Relaxed structures: Rh(001) on Ga2O3(010) (β-gallia structure)

The metal film is strained to fit the substrate, and the learned potential PET-MAD placed it. DFT then relaxed the substrate's upper half and the film's two nearest planes, with the rest of the film rigid.

The substrate's slab alone (48 Ga and 72 O atoms), relaxed in r2SCAN+rVV10:
120
Lattice="-2.7359 11.2608 0 -12.2022 0 0 0 0 26.1292" pbc="T T F"
O -3.879 0.575 5.5
O -0.398 1.412 5.524
O -13.172 4.216 5.524
O -9.691 5.052 5.501
O -5.247 6.205 5.5
O -1.765 7.042 5.524
O -14.54 9.847 5.524
O -11.059 10.683 5.501
O -8.747 2.581 5.566
O -4.823 3.044 5.566
O -10.115 8.211 5.566
O -6.191 8.674 5.566
Ga -2.08 0.945 5.85
Ga -7.867 1.117 5.842
Ga -5.7 4.509 5.843
Ga -11.49 4.684 5.85
Ga -3.448 6.575 5.85
Ga -9.235 6.748 5.842
Ga -7.068 10.139 5.843
Ga -12.858 10.314 5.85
Ga -11.604 1.645 7.02
Ga -1.965 3.984 7.02
Ga -12.972 7.275 7.02
Ga -3.333 9.615 7.02
O -6.508 1.296 7.074
Ga -4.653 1.963 7.068
Ga -8.916 3.665 7.067
O -7.061 4.332 7.073
O -7.876 6.926 7.074
Ga -6.021 7.594 7.068
Ga -10.284 9.295 7.067
O -8.429 9.963 7.073
O -10.246 0.399 7.186
O -2.647 2.23 7.177
O -10.922 3.399 7.177
O -3.324 5.229 7.186
O -11.614 6.03 7.186
O -4.015 7.861 7.177
O -12.29 9.029 7.177
O -4.692 10.86 7.186
O -4.141 0.622 8.649
Ga -2.152 0.874 8.649
Ga -7.489 1.15 8.649
O -12.513 1.46 8.649
O -8.727 2.498 8.649
O -4.843 3.133 8.649
O -1.057 4.171 8.649
Ga -6.082 4.481 8.649
Ga -11.418 4.756 8.649
O -9.429 5.008 8.649
O -5.509 6.252 8.649
Ga -3.52 6.505 8.649
Ga -8.857 6.78 8.649
O -13.881 7.09 8.649
O -10.095 8.128 8.649
O -6.211 8.763 8.649
O -2.425 9.801 8.649
Ga -7.45 10.111 8.649
Ga -12.786 10.386 8.649
O -10.797 10.639 8.649
Ga -11.514 1.659 10.142
Ga -4.63 1.939 10.11
Ga -8.941 3.692 10.109
Ga -2.055 3.969 10.142
Ga -12.882 7.289 10.142
Ga -5.998 7.569 10.11
Ga -10.309 9.322 10.109
Ga -3.423 9.6 10.142
O -10.326 0.269 10.191
O -6.466 1.36 10.161
O -2.642 2.198 10.19
O -10.929 3.432 10.19
O -7.104 4.27 10.161
O -3.245 5.36 10.191
O -11.694 5.899 10.191
O -7.834 6.99 10.161
O -4.01 7.828 10.19
O -12.297 9.062 10.19
O -8.472 9.9 10.161
O -4.613 10.991 10.191
O -4.137 0.576 11.61
O -8.741 2.419 11.593
O -4.829 3.21 11.594
O -9.433 5.053 11.609
O -5.505 6.206 11.61
O -10.109 8.049 11.593
O -6.197 8.841 11.594
O -10.801 10.683 11.609
O -12.474 1.526 11.739
O -1.097 4.102 11.741
O -13.842 7.157 11.739
O -2.465 9.733 11.741
Ga -2.127 0.873 11.776
Ga -7.39 1.171 11.786
Ga -6.181 4.458 11.786
Ga -11.444 4.754 11.776
Ga -3.495 6.504 11.776
Ga -8.758 6.801 11.786
Ga -7.549 10.088 11.786
Ga -12.812 10.384 11.776
Ga -4.712 1.861 12.923
Ga -8.859 3.767 12.923
Ga -6.08 7.492 12.923
Ga -10.227 9.397 12.923
Ga -11.106 1.698 12.951
Ga -2.467 3.93 12.951
Ga -12.473 7.329 12.951
Ga -3.835 9.56 12.951
O -10.228 0.24 13.257
O -6.391 1.404 13.276
O -2.911 2.227 13.282
O -10.661 3.402 13.281
O -7.181 4.226 13.276
O -3.342 5.389 13.257
O -11.596 5.87 13.257
O -7.758 7.034 13.276
O -4.279 7.857 13.282
O -12.029 9.032 13.281
O -8.549 9.857 13.276
O -4.71 11.019 13.257

The strained film alone (72 Rh atoms), relaxed in r2SCAN+rVV10:
72
Lattice="-2.7359 11.2608 0 -12.2022 0 0 0 0 26.1292" pbc="T T F"
Rh -11.657 0.272 15.729
Rh -5.556 0.272 15.729
Rh -9.249 1.523 15.729
Rh -3.148 1.523 15.729
Rh -6.842 2.774 15.729
Rh -0.741 2.774 15.729
Rh -10.535 4.026 15.729
Rh -4.434 4.026 15.729
Rh -8.128 5.277 15.729
Rh -2.027 5.277 15.729
Rh -11.821 6.528 15.729
Rh -5.72 6.528 15.729
Rh -9.413 7.779 15.729
Rh -3.312 7.779 15.729
Rh -13.107 9.03 15.729
Rh -7.006 9.03 15.729
Rh -10.699 10.282 15.729
Rh -4.598 10.282 15.729
Rh -7.407 0.897 17.477
Rh -1.306 0.897 17.477
Rh -11.101 2.148 17.477
Rh -5 2.148 17.477
Rh -8.693 3.4 17.477
Rh -2.592 3.4 17.477
Rh -12.387 4.651 17.477
Rh -6.285 4.651 17.477
Rh -9.979 5.902 17.477
Rh -3.878 5.902 17.477
Rh -13.672 7.153 17.477
Rh -7.571 7.153 17.477
Rh -11.265 8.404 17.477
Rh -5.164 8.404 17.477
Rh -8.857 9.656 17.477
Rh -2.756 9.656 17.477
Rh -12.551 10.907 17.477
Rh -6.449 10.907 17.477
Rh -11.661 0.271 19.31
Rh -5.56 0.271 19.31
Rh -9.253 1.522 19.31
Rh -3.152 1.522 19.31
Rh -6.846 2.774 19.31
Rh -0.745 2.774 19.31
Rh -10.539 4.025 19.31
Rh -4.438 4.025 19.31
Rh -8.132 5.276 19.31
Rh -2.031 5.276 19.31
Rh -11.825 6.527 19.31
Rh -5.724 6.527 19.31
Rh -9.418 7.778 19.31
Rh -3.316 7.778 19.31
Rh -13.111 9.03 19.31
Rh -7.01 9.03 19.31
Rh -10.703 10.281 19.31
Rh -4.602 10.281 19.31
Rh -7.407 0.897 21.204
Rh -1.306 0.897 21.204
Rh -11.1 2.148 21.204
Rh -4.999 2.148 21.204
Rh -8.693 3.399 21.204
Rh -2.591 3.399 21.204
Rh -12.386 4.65 21.204
Rh -6.285 4.65 21.204
Rh -9.979 5.901 21.204
Rh -3.877 5.901 21.204
Rh -13.672 7.153 21.204
Rh -7.571 7.153 21.204
Rh -11.264 8.404 21.204
Rh -5.163 8.404 21.204
Rh -8.857 9.655 21.204
Rh -2.756 9.655 21.204
Rh -12.55 10.906 21.204
Rh -6.449 10.906 21.204
